Relaxed structures: Pnma Sr3GeO(100) on Ia-3 Ho2O3(110)

2 cells of Sr3GeO(100) on 2 of Ho2O3(110), with [010] along [001]; the film is strained by +4.3% and +4.2% in the plane and −2.1% along its normal. The learned potential PET-MAD placed the film on the substrate, for up to three pairs of terminations. DFT then relaxed up to 6 Å on each side of the interface, with the rest of the substrate held and the rest of the film rigid, and the same atoms of each slab alone.

The interface (28 Ge, 80 Ho, 148 O and 84 Sr atoms), relaxed in r2SCAN+rVV10:
340
Lattice="6.0621 8.573 0 -12.1241 8.573 0 0 0 56" pbc="T T F"
O -3.722 7.93 6.821
O 5.371 7.931 6.821
O -7.019 9.366 6.823
O 2.074 9.366 6.823
O -5.2 5.097 6.888
Ho 1.711 5.082 6.852
O -8.231 13.67 6.888
Ho -1.32 13.655 6.852
O -0.445 5.47 7.021
O -3.476 14.043 7.021
O 2.014 3.032 7.148
Ho -1.734 7.216 7.081
Ho -7.79 11.469 7.056
Ho 1.304 11.469 7.056
O -1.018 11.605 7.148
Ho -4.764 15.79 7.081
O -2.653 3.249 7.216
Ho -4.87 9.745 7.245
Ho 4.224 9.745 7.245
O -5.685 11.822 7.216
Ho -4.736 6.539 8.451
Ho 4.357 6.539 8.451
O -9.849 8.485 8.47
O -0.756 8.485 8.47
O -7.084 6.332 8.587
O 2.009 6.332 8.587
O -0.491 2.248 8.749
Ho -1.49 4.251 8.716
O -3.522 10.822 8.749
Ho -4.521 12.824 8.716
Ho -7.604 8.553 8.782
Ho 1.489 8.553 8.782
O -2.542 6.285 8.861
O -5.573 14.859 8.861
O -5.378 8.656 9.113
O 3.715 8.656 9.113
Ho -10.451 10.581 9.072
Ho -1.358 10.581 9.072
O -8.128 10.746 9.097
O 0.965 10.746 9.097
O -2.55 3.222 10.536
O -5.048 5.572 10.512
Ho -1.327 7.343 10.484
O -5.581 11.795 10.536
O -8.079 14.145 10.512
Ho -4.358 15.916 10.484
O -0.475 5.216 10.617
O -3.506 13.789 10.617
Ho -1.342 1.348 10.697
Ho -7.377 5.638 10.715
Ho 1.716 5.639 10.715
Ho -4.373 9.921 10.697
O 2.035 3.442 10.79
O -0.997 12.015 10.79
Ho -4.73 3.365 10.938
O -8.261 7.784 10.857
O 0.833 7.784 10.857
O -11.285 9.36 10.875
O -2.192 9.36 10.875
Ho -7.761 11.938 10.938
Ho -1.712 4.426 12.342
O -5.214 8.567 12.262
O 3.879 8.567 12.262
Ho -4.743 12.998 12.342
O -2.309 6.666 12.35
O -5.34 15.239 12.35
O -8.371 10.397 12.494
O 0.722 10.397 12.494
Ho 1.516 2.143 12.582
Ho -4.547 6.43 12.582
Ho 4.547 6.43 12.582
Ho -1.516 10.716 12.582
O -0.722 2.463 12.671
O -3.753 11.036 12.671
O -6.784 6.194 12.815
O 2.309 6.194 12.815
Ho -7.381 8.434 12.823
Ho 1.712 8.434 12.823
O -3.879 4.292 12.903
O -6.91 12.865 12.903
Ho -1.319 0.933 14.198
Ho -4.35 9.506 14.198
O 2.183 3.49 14.273
O -0.848 5.078 14.283
O -0.848 12.063 14.273
O -3.879 13.651 14.283
Ho -1.712 7.223 14.439
O -11.132 9.421 14.361
O -2.039 9.421 14.361
Ho -7.774 11.51 14.439
Ho 1.319 11.51 14.439
Ho -4.743 15.797 14.439
O -8.624 7.648 14.516
O 0.468 7.648 14.516
O -4.023 7.323 14.594
O 5.07 7.323 14.594
O -6.531 9.651 14.604
O 2.562 9.651 14.604
Ho -7.774 5.497 14.679
Ho 1.319 5.497 14.679
O -3.753 4.203 15.974
O -6.784 12.776 15.974
O -0.992 2.098 16.062
Ho 1.319 2.282 16.054
O -4.023 10.671 16.062
Ho -1.712 10.855 16.054
O -6.531 6.57 16.207
O 2.562 6.57 16.207
Ho -1.516 4.287 16.295
Ho -7.578 8.573 16.295
Ho 1.515 8.573 16.295
Ho -4.546 12.86 16.295
O -8.624 10.576 16.383
O 0.469 10.576 16.383
Ho -4.35 6.291 16.535
O -2.039 6.475 16.527
Ho -7.381 14.864 16.535
O -5.07 15.048 16.527
O 0.722 4.37 16.615
O -2.309 12.943 16.615
Ho -4.35 3.076 17.91
Ho -7.381 11.649 17.91
O -8.625 7.495 17.986
O 0.469 7.495 17.986
O -11.132 9.823 17.995
O -2.039 9.823 17.995
O -6.531 9.498 18.074
O 2.562 9.498 18.074
Ho -1.319 1.349 18.151
Ho -7.381 5.636 18.151
Ho 1.712 5.636 18.151
O -4.023 7.725 18.228
O 5.07 7.725 18.228
Ho -4.35 9.922 18.151
O -2.183 3.495 18.306
O -5.214 5.083 18.316
O -5.214 12.069 18.306
O -8.245 13.656 18.316
Ho -10.805 7.64 18.392
Ho -1.712 7.64 18.392
O 0.821 4.308 19.711
O -2.219 12.883 19.715
Ho -7.772 8.727 19.796
Ho 1.318 8.725 19.793
O 0.719 10.947 19.778
O -8.36 10.952 19.794
O -2.28 6.104 19.926
O -5.311 14.672 19.925
Ho 1.523 2.164 19.965
Ho -4.527 6.404 19.971
Ho -1.515 10.734 19.971
Ho -7.56 14.974 19.972
O -6.776 6.762 20.101
O 2.32 6.759 20.097
O -0.713 1.909 20.218
O -3.755 10.478 20.225
Ho -1.332 4.132 20.268
O -9.958 8.57 20.34
O -0.868 8.57 20.342
Ho -4.369 12.699 20.28
Ho -7.391 5.251 21.646
Ho 1.708 5.256 21.644
O -5.113 5.114 21.696
O -3.811 7.724 21.701
O 5.28 7.722 21.697
O -8.142 13.685 21.703
O -6.973 9.366 21.781
O 2.127 9.364 21.76
Ho -1.65 7.246 21.903
Ho 1.321 11.489 21.927
Ho -4.688 15.81 21.891
O 2.024 3.045 21.974
O -2.546 3.347 22.006
Ho -7.776 11.49 21.954
O -1.012 11.62 21.973
O -5.58 11.917 22.034
O -0.508 5.344 22.138
Ho -4.758 9.767 22.109
Ho 4.325 9.762 22.087
O -3.546 13.913 22.15
Ho -4.766 6.59 23.304
Ho 4.315 6.601 23.315
O -9.803 8.483 23.369
O -0.711 8.501 23.381
O -6.997 6.352 23.534
O 2.088 6.356 23.529
O -0.469 2.208 23.565
O -3.495 10.777 23.584
Ho -1.478 4.238 23.748
Ho -10.418 10.47 23.712
Ho -1.301 10.493 23.736
Ho -4.518 12.829 23.782
Ho -7.537 8.599 23.896
O -5.322 8.601 23.874
Ho 1.561 8.623 23.924
O 3.774 8.623 23.863
O 0.85 10.765 23.94
O -8.277 10.744 23.992
O -2.94 5.829 24.14
O -6 14.395 24.165
Sr -1.064 0.961 25.69
Sr -4.119 9.523 25.701
Sr 2.073 5.33 25.75
Sr -6.969 5.365 25.773
Sr -3.161 6.003 26.639
Sr -6.392 14.676 26.707
Ge -3.488 12.5 26.832
Ge -0.521 3.936 26.857
O -11.291 8.417 27.035
Ge 2.431 8.202 27.099
O -2.26 8.412 27.092
Sr -9.337 10.427 27.114
O -8.238 12.72 27.11
O -5.236 4.195 27.15
Ge -6.714 8.278 27.166
Sr -0.663 10.589 27.34
Sr -3.462 2.763 28.263
Sr -9.518 7.035 28.296
Sr -0.316 7.232 28.34
Sr -6.294 11.56 28.339
Sr -0.235 0.748 28.972
Sr 2.772 5.016 29.025
Sr -6.116 5.358 29.029
Sr -3.591 8.96 29.003
O -2.079 1.948 30.413
Sr -0.8 4.253 30.391
O 0.93 6.222 30.446
Sr 2.682 8.245 30.426
O -5.149 10.506 30.428
Sr -3.298 12.477 30.424
Ge -6.559 14.78 30.365
O -8.145 6.258 30.458
Sr -7.035 8.653 30.472
Ge -0.613 10.545 30.482
Ge -9.677 10.56 30.519
Ge -3.455 6.168 30.566
Sr -3.935 2.878 31.987
Sr -9.997 7.165 31.987
Sr -0.548 7.667 31.992
Sr -6.61 11.953 31.992
Sr -0.546 1.24 32.346
Sr 2.128 5.018 32.346
Sr -6.608 5.527 32.346
Sr -3.934 9.304 32.346
Ge 2.469 8.375 33.824
Ge -3.593 12.661 33.824
O -5.103 4.085 33.912
Sr -3.245 5.983 33.888
O -11.165 8.372 33.912
O -2.074 8.377 33.911
Sr -9.308 10.269 33.888
Sr -0.895 10.758 33.938
O -8.136 12.663 33.911
Sr -6.957 15.045 33.938
Ge -0.554 4.083 33.992
Ge -6.616 8.37 33.992
Sr -3.597 2.644 35.473
Sr -9.659 6.931 35.473
Sr -0.211 7.441 35.475
Sr -6.273 11.727 35.475
Sr -0.215 1.004 35.831
Sr 2.461 4.792 35.828
Sr -6.277 5.291 35.831
Sr -3.601 9.078 35.828
Ge -0.561 10.511 37.311
Ge -6.623 14.797 37.311
O -2.074 1.948 37.395
Sr -0.898 4.33 37.364
O -8.136 6.234 37.395
O 0.959 6.231 37.395
Sr 2.815 8.126 37.423
Sr -6.96 8.617 37.364
O -5.104 10.517 37.395
Sr -3.247 12.413 37.423
Ge -3.603 6.236 37.481
Ge -9.665 10.522 37.481
Sr -3.935 2.878 38.956
Sr -9.997 7.165 38.956
Sr -0.548 7.667 38.961
Sr -6.61 11.953 38.961
Sr -0.546 1.24 39.315
Sr 2.128 5.018 39.315
Sr -6.608 5.527 39.315
Sr -3.934 9.304 39.315
Ge 2.469 8.375 40.793
Ge -3.593 12.661 40.793
O -5.103 4.085 40.881
Sr -3.245 5.983 40.856
O -11.165 8.372 40.881
O -2.074 8.377 40.88
Sr -9.308 10.269 40.856
Sr -0.895 10.758 40.907
O -8.136 12.663 40.88
Sr -6.957 15.045 40.907
Ge -0.554 4.083 40.961
Ge -6.616 8.37 40.961
Sr -3.597 2.644 42.442
Sr -9.659 6.931 42.442
Sr -0.211 7.441 42.444
Sr -6.273 11.727 42.444
Sr -0.215 1.004 42.8
Sr 2.461 4.792 42.797
Sr -6.277 5.291 42.8
Sr -3.601 9.078 42.797
Ge -0.604 10.552 44.222
Ge -6.666 14.838 44.222
Sr -0.836 4.287 44.347
Sr 2.83 8.124 44.347
Sr -6.899 8.574 44.347
Sr -3.232 12.411 44.347
O -2.067 1.929 44.351
O -8.129 6.215 44.351
O 0.979 6.237 44.351
Ge -3.627 6.255 44.383
Ge -9.689 10.542 44.383
O -5.083 10.523 44.351
Sr -3.981 2.943 45.753
Sr -10.043 7.229 45.753
Sr -0.614 7.702 45.754
Sr -6.677 11.989 45.754
Sr -0.702 1.232 46.522
Sr 2.088 5.181 46.524
Sr -6.764 5.519 46.522
Sr -3.974 9.467 46.524
Sr -3.419 6.118 47.593
Sr -9.481 10.404 47.593
Ge -0.819 4.274 47.736
Ge 2.309 8.492 47.651
Ge -6.881 8.56 47.736
Ge -3.753 12.778 47.651
O -4.997 3.926 47.751
O -11.059 8.212 47.751
O -1.891 8.316 47.751
Sr -0.827 10.714 47.791
O -7.952 12.602 47.751
Sr -6.889 15 47.791
Sr -3.336 2.753 49.108
Sr -9.398 7.04 49.108
Sr -0.227 7.149 49.109
Sr -6.289 11.435 49.109

The strained slab of Pnma Sr3GeO(100) alone (28 Ge, 28 O and 84 Sr atoms), relaxed in r2SCAN+rVV10:
140
Lattice="6.0621 8.573 0 -12.1241 8.573 0 0 0 38.4" pbc="T T F"
Sr -0.83 1.133 7.475
Sr 2.136 5.329 7.476
Sr -6.89 5.419 7.475
Sr -3.926 9.618 7.475
O -5.234 4.245 8.84
Sr -3.378 6.083 8.839
O -11.299 8.531 8.84
O -2.264 8.451 8.84
Sr -9.441 10.369 8.84
O -8.327 12.734 8.841
Ge 2.738 8.187 8.896
Ge -3.323 12.474 8.896
Ge -0.36 3.947 8.967
Ge -6.421 8.234 8.966
Sr -0.689 10.605 8.979
Sr -6.749 14.896 8.98
Sr -3.432 2.694 10.079
Sr -9.493 6.98 10.08
Sr -0.201 7.261 10.085
Sr -6.264 11.55 10.083
Sr -0.2 0.904 10.831
Sr 2.564 4.811 10.832
Sr -6.262 5.188 10.831
Sr -3.5 9.098 10.831
O -2.089 1.969 12.243
Sr -0.894 4.324 12.244
O 0.929 6.236 12.243
O -8.15 6.256 12.243
Sr -6.955 8.611 12.244
O -5.133 10.523 12.243
Ge -0.551 10.51 12.212
Ge -6.613 14.797 12.213
Ge -3.551 6.203 12.342
Sr 2.731 8.191 12.253
Ge -9.613 10.489 12.342
Sr -3.331 12.476 12.253
Sr -3.939 2.884 13.793
Sr -10.001 7.17 13.793
Sr -0.552 7.672 13.798
Sr -6.614 11.958 13.798
Sr -0.549 1.246 14.151
Sr 2.125 5.023 14.152
Sr -6.612 5.532 14.151
Sr -3.937 9.309 14.152
Ge 2.466 8.38 15.63
Ge -3.596 12.666 15.63
O -5.106 4.09 15.717
Sr -3.249 5.988 15.693
O -11.168 8.377 15.717
O -2.077 8.382 15.717
Sr -9.311 10.274 15.693
Sr -0.898 10.763 15.743
O -8.139 12.668 15.717
Sr -6.96 15.05 15.743
Ge -0.558 4.088 15.798
Ge -6.62 8.375 15.798
Sr -3.601 2.649 17.278
Sr -9.663 6.936 17.278
Sr -0.214 7.446 17.281
Sr -6.276 11.733 17.281
Sr -0.218 1.01 17.637
Sr 2.457 4.797 17.633
Sr -6.28 5.296 17.637
Sr -3.605 9.084 17.633
Ge -0.564 10.516 19.116
Ge -6.626 14.802 19.116
O -2.078 1.953 19.201
Sr -0.901 4.336 19.17
O -8.14 6.239 19.201
O 0.955 6.236 19.201
Sr 2.812 8.132 19.229
Sr -6.963 8.622 19.17
O -5.107 10.522 19.201
Sr -3.25 12.418 19.229
Ge -3.606 6.241 19.287
Ge -9.668 10.527 19.287
Sr -3.939 2.884 20.762
Sr -10.001 7.17 20.762
Sr -0.552 7.672 20.767
Sr -6.614 11.958 20.767
Sr -0.549 1.246 21.12
Sr 2.125 5.023 21.121
Sr -6.612 5.532 21.12
Sr -3.937 9.309 21.121
Ge 2.466 8.38 22.599
Ge -3.596 12.666 22.599
O -5.106 4.09 22.686
Sr -3.249 5.988 22.662
O -11.168 8.377 22.686
O -2.077 8.382 22.686
Sr -9.311 10.274 22.662
Sr -0.898 10.763 22.712
O -8.139 12.668 22.686
Sr -6.96 15.05 22.712
Ge -0.558 4.088 22.767
Ge -6.62 8.375 22.767
Sr -3.601 2.649 24.247
Sr -9.663 6.936 24.247
Sr -0.214 7.446 24.25
Sr -6.276 11.733 24.25
Sr -0.218 1.01 24.605
Sr 2.457 4.797 24.602
Sr -6.28 5.296 24.605
Sr -3.605 9.084 24.602
Ge -0.607 10.557 26.028
Ge -6.67 14.843 26.028
O -2.07 1.934 26.157
Sr -0.84 4.293 26.152
O -8.132 6.221 26.157
O 0.976 6.242 26.156
Ge -3.63 6.26 26.188
Sr 2.827 8.13 26.152
Sr -6.902 8.579 26.152
Ge -9.692 10.547 26.188
O -5.086 10.528 26.156
Sr -3.235 12.416 26.152
Sr -3.985 2.948 27.558
Sr -10.046 7.234 27.558
Sr -0.618 7.707 27.56
Sr -6.68 11.994 27.56
Sr -0.705 1.238 28.328
Sr 2.084 5.186 28.329
Sr -6.767 5.524 28.328
Sr -3.978 9.472 28.329
Sr -3.422 6.123 29.399
Sr -9.484 10.409 29.399
Ge -0.823 4.279 29.542
Ge 2.306 8.497 29.457
Ge -6.885 8.565 29.542
Ge -3.756 12.783 29.457
O -5 3.931 29.556
O -11.062 8.217 29.556
O -1.894 8.321 29.556
Sr -0.831 10.719 29.597
O -7.956 12.608 29.556
Sr -6.893 15.005 29.597
Sr -3.339 2.758 30.913
Sr -9.401 7.045 30.913
Sr -0.23 7.154 30.914
Sr -6.292 11.44 30.914

The interface (28 Ge, 80 Ho, 148 O and 84 Sr atoms), relaxed in r2SCAN+rVV10:
340
Lattice="6.0621 8.573 0 -12.1241 8.573 0 0 0 56" pbc="T T F"
O 0.842 4.227 6.741
O -2.189 12.8 6.741
O -8.315 10.906 6.8
O 0.778 10.906 6.8
Ho -7.83 8.787 6.92
Ho 1.264 8.787 6.92
O -2.484 5.887 6.953
O -6.668 6.913 6.988
O 2.425 6.913 6.988
O -5.515 14.46 6.953
Ho 1.524 2.198 7.103
Ho -4.517 6.477 7.14
Ho 4.576 6.478 7.14
Ho -1.507 10.771 7.103
O -0.674 1.921 7.31
Ho -1.246 4.128 7.29
O -3.705 10.494 7.31
Ho -4.277 12.701 7.29
O -9.868 8.585 7.354
O -0.775 8.585 7.354
Ho -7.388 5.299 8.461
Ho 1.705 5.299 8.461
O -5.087 5.184 8.739
O -3.882 7.761 8.711
O 5.211 7.761 8.711
O -8.118 13.757 8.739
Ho -1.695 7.21 8.786
O -6.921 9.364 8.764
O 2.172 9.364 8.764
Ho -4.726 15.783 8.786
Ho -7.758 11.539 8.854
Ho 1.335 11.539 8.854
O 2.053 3.067 9.032
O -2.546 3.356 9.007
O -0.467 5.348 9.002
O -0.978 11.64 9.032
O -5.577 11.929 9.007
O -3.498 13.921 9.002
Ho -1.675 1.241 9.115
Ho -4.706 9.814 9.115
O -9.826 8.477 10.425
O -0.733 8.477 10.425
O -7.064 6.371 10.499
O 2.029 6.371 10.499
Ho -4.75 6.563 10.541
Ho 4.343 6.563 10.541
O -0.46 2.288 10.692
O -3.491 10.861 10.692
Ho -1.501 4.295 10.764
O -2.557 6.288 10.83
Ho -7.582 8.571 10.776
Ho 1.511 8.571 10.776
Ho -4.532 12.868 10.764
O -5.588 14.861 10.83
Ho -10.403 10.588 10.993
Ho -1.31 10.588 10.993
O -8.098 10.78 10.988
O 0.996 10.78 10.988
O -5.326 8.642 11.09
O 3.767 8.642 11.09
Ho -10.412 7.362 12.403
Ho -1.319 7.362 12.403
O -2.562 3.208 12.478
O -5.07 5.537 12.488
O -5.593 11.782 12.478
O -8.101 14.11 12.488
Ho -1.319 1.349 12.643
O -0.469 5.212 12.566
Ho -7.381 5.636 12.643
Ho 1.712 5.636 12.643
Ho -4.35 9.922 12.643
O -3.5 13.785 12.566
O 2.039 3.439 12.721
O -0.992 12.012 12.721
O -8.245 7.782 12.799
O 0.848 7.782 12.799
O -11.276 9.37 12.809
O -2.183 9.37 12.809
Ho -4.743 3.354 12.884
Ho -7.774 11.927 12.884
O -5.214 8.567 14.179
O 3.879 8.567 14.179
Ho -1.712 4.426 14.259
O -2.309 6.666 14.267
Ho -4.743 12.998 14.259
O -5.34 15.239 14.267
O -8.371 10.397 14.411
O 0.722 10.397 14.411
Ho 1.516 2.143 14.499
Ho -4.547 6.43 14.499
Ho 4.547 6.43 14.499
Ho -1.516 10.716 14.499
O -0.722 2.463 14.588
O -3.753 11.036 14.588
O -6.784 6.194 14.732
O 2.309 6.194 14.732
Ho -7.381 8.434 14.74
Ho 1.712 8.434 14.74
O -3.879 4.292 14.82
O -6.91 12.865 14.82
Ho -1.319 0.933 16.115
Ho -4.35 9.506 16.115
O 2.183 3.49 16.19
O -0.848 5.078 16.2
O -0.848 12.063 16.19
O -3.879 13.651 16.2
O -11.132 9.421 16.279
O -2.039 9.421 16.279
Ho -1.712 7.223 16.356
O -8.624 7.648 16.433
O 0.468 7.648 16.433
Ho -7.774 11.51 16.356
Ho 1.319 11.51 16.356
Ho -4.743 15.797 16.356
O -4.023 7.323 16.511
O 5.07 7.323 16.511
O -6.531 9.651 16.521
O 2.562 9.651 16.521
Ho -7.774 5.497 16.596
Ho 1.319 5.497 16.596
O -3.753 4.203 17.891
O -6.784 12.776 17.891
O -0.992 2.098 17.979
Ho 1.319 2.282 17.971
O -4.023 10.671 17.979
Ho -1.712 10.855 17.971
O -6.531 6.57 18.124
O 2.562 6.57 18.124
Ho -1.516 4.287 18.212
Ho -7.578 8.573 18.212
Ho 1.515 8.573 18.212
Ho -4.546 12.86 18.212
O -8.624 10.576 18.3
O 0.469 10.576 18.3
O -2.039 6.475 18.444
O -5.07 15.048 18.444
O 0.722 4.37 18.532
Ho -4.35 6.291 18.452
O -2.309 12.943 18.532
Ho -7.381 14.864 18.452
Ho -7.382 11.641 19.85
Ho 1.713 11.641 19.849
O -8.64 7.508 19.907
O 0.455 7.508 19.904
O -11.125 9.775 19.887
O -2.034 9.774 19.878
Ho -1.319 1.324 20.042
Ho -7.375 5.663 20.036
Ho 1.72 5.663 20.034
O -6.528 9.491 19.999
O 2.567 9.491 19.997
Ho -4.352 9.897 20.037
O -4.003 7.704 20.143
O 5.091 7.703 20.147
O -2.17 3.512 20.249
O -5.226 5.072 20.2
O -8.255 13.647 20.203
Ho -1.715 7.619 20.323
O -5.203 12.088 20.25
Ho -4.747 16.19 20.332
O 0.815 4.293 21.586
O -2.214 12.87 21.586
Ho -7.781 8.717 21.733
Ho 1.316 8.723 21.731
O -8.372 10.944 21.702
O 0.727 10.947 21.701
O -2.267 6.126 21.945
Ho -4.547 6.383 21.95
O 2.327 6.753 21.949
Ho -10.577 10.704 21.883
Ho -1.478 10.711 21.868
O -6.765 6.752 21.952
O -5.296 14.7 21.958
Ho -7.574 14.963 21.958
O -0.711 1.887 22.106
O -3.737 10.464 22.095
Ho -1.37 4.128 22.202
Ho -4.394 12.705 22.202
O -9.971 8.579 22.335
O -0.878 8.584 22.319
Ho 1.718 5.147 23.353
Ho -1.305 13.711 23.364
O -5.153 5.072 23.587
O -3.935 7.744 23.586
O 5.154 7.738 23.602
O -6.897 9.383 23.603
O 2.195 9.382 23.604
O -8.196 13.645 23.591
O -2.563 3.253 23.736
O -5.588 11.824 23.738
O 1.976 2.999 23.832
Ho -1.735 7.28 23.801
Ho -4.853 9.731 23.76
Ho 4.238 9.733 23.784
O -1.061 11.557 23.823
Ho -4.749 15.84 23.83
Ho -7.775 11.516 23.909
Ho 1.314 11.517 23.923
O -0.181 5.766 24.191
O -3.197 14.331 24.203
Sr 4.135 6.541 25.608
Sr -4.956 6.575 25.604
Sr 1.128 2.426 25.91
Sr -1.972 10.97 25.878
Sr 0.265 5.912 26.699
Sr -2.544 14.415 26.775
Ge -2.365 7.974 26.925
Ge -5.408 16.571 26.899
O -6.716 7.796 27.114
O 2.441 7.777 27.14
Ge 0.58 12.272 27.139
O -3.733 12.106 27.237
Ge -8.345 12.165 27.175
O -0.628 3.566 27.256
Sr -5.438 10.089 27.355
Sr 3.944 9.855 27.464
Sr -2.615 4.682 28.335
Sr -8.638 9.005 28.327
Sr 0.613 9.172 28.286
Sr -5.51 13.501 28.331
Sr 3.289 6.539 28.994
Sr -5.627 6.853 29.007
Sr 0.719 3.025 29.144
Sr -2.522 11.332 29.129
Sr -2.049 7.697 30.408
O -3.785 5.683 30.465
O -9.812 10.012 30.498
O -0.746 9.992 30.49
Sr -7.939 11.849 30.541
Sr 0.577 12.246 30.53
O -6.825 14.236 30.474
Ge -2.309 14.31 30.459
Sr -5.575 16.61 30.468
Ge 0.642 5.816 30.627
Ge -5.27 9.941 30.6
Ge 3.844 9.967 30.559
Sr -2.288 4.264 32.038
Sr -8.35 8.551 32.038
Sr 1.098 9.054 32.043
Sr -4.964 13.34 32.043
Sr 1.1 2.627 32.397
Sr 3.77 6.408 32.397
Sr -4.962 6.914 32.397
Sr -2.292 10.694 32.397
Sr 0.409 5.95 33.938
Sr -5.653 10.236 33.938
Ge 0.76 12.134 33.875
Ge -5.303 16.421 33.875
O -0.761 3.566 33.963
O -6.823 7.852 33.963
Ge -2.279 7.854 34.043
O 2.276 7.853 33.962
Sr 4.128 9.757 33.988
Ge -8.341 12.14 34.043
O -3.786 12.139 33.962
Sr -1.934 14.044 33.988
Sr -2.621 4.505 35.523
Sr -8.683 8.791 35.523
Sr 0.772 9.297 35.526
Sr -5.29 13.583 35.526
Sr 0.767 2.861 35.882
Sr 3.446 6.646 35.879
Sr -5.295 7.147 35.882
Sr -2.616 10.932 35.879
O -3.786 5.709 37.446
Sr -1.931 7.612 37.415
O -9.848 9.995 37.446
O -0.759 9.996 37.446
Ge 3.783 9.99 37.362
Sr -7.993 11.899 37.415
O -6.821 14.282 37.446
Ge -2.279 14.277 37.362
Ge 0.766 5.697 37.532
Ge -5.296 9.984 37.532
Sr 0.41 12.378 37.474
Sr -5.652 16.664 37.474
Sr -2.288 4.264 39.007
Sr -8.35 8.551 39.007
Sr 1.098 9.054 39.012
Sr -4.964 13.34 39.012
Sr 1.1 2.627 39.365
Sr 3.77 6.408 39.366
Sr -4.962 6.914 39.365
Sr -2.292 10.694 39.366
Ge 0.76 12.134 40.844
Ge -5.303 16.421 40.844
O -0.761 3.566 40.932
Sr 0.409 5.95 40.907
O -6.823 7.852 40.932
O 2.276 7.853 40.931
Sr -5.653 10.236 40.907
O -3.786 12.139 40.931
Ge -2.279 7.854 41.012
Sr 4.128 9.757 40.957
Ge -8.341 12.14 41.012
Sr -1.934 14.044 40.957
Sr -2.621 4.505 42.492
Sr -8.683 8.791 42.492
Sr 0.772 9.297 42.495
Sr -5.29 13.583 42.495
Sr 3.446 6.646 42.848
Sr -2.616 10.932 42.848
Sr 0.767 2.861 42.851
Sr -5.295 7.147 42.851
Ge 3.836 9.963 44.273
Ge -2.226 14.249 44.273
O -3.806 5.71 44.402
Ge 0.793 5.681 44.434
Sr -1.992 7.656 44.397
O -9.868 9.996 44.402
Ge -5.269 9.967 44.434
O -0.76 10.017 44.401
Sr -8.054 11.942 44.397
Sr 0.403 12.392 44.397
O -6.822 14.304 44.401
Sr -5.659 16.678 44.397
Sr -2.212 4.243 45.803
Sr -8.274 8.529 45.803
Sr 1.153 9.003 45.805
Sr -4.909 13.29 45.805
Sr 1.145 2.478 46.573
Sr 3.937 6.424 46.574
Sr -4.917 6.764 46.573
Sr -2.125 10.71 46.574
Sr 0.594 5.831 47.644
Sr -5.468 10.117 47.644
Ge 0.923 12.023 47.702
Ge -5.139 16.31 47.702
O -0.947 3.613 47.802
Ge -2.011 7.667 47.787
O -7.009 7.899 47.802
O 2.157 8.005 47.801
Sr 4.063 9.807 47.842
Ge -8.073 11.954 47.787
O -3.905 12.291 47.801
Sr -1.999 14.093 47.842
Sr -2.606 4.788 49.159
Sr -8.668 9.074 49.159
Sr 0.502 9.184 49.16
Sr -5.56 13.471 49.16
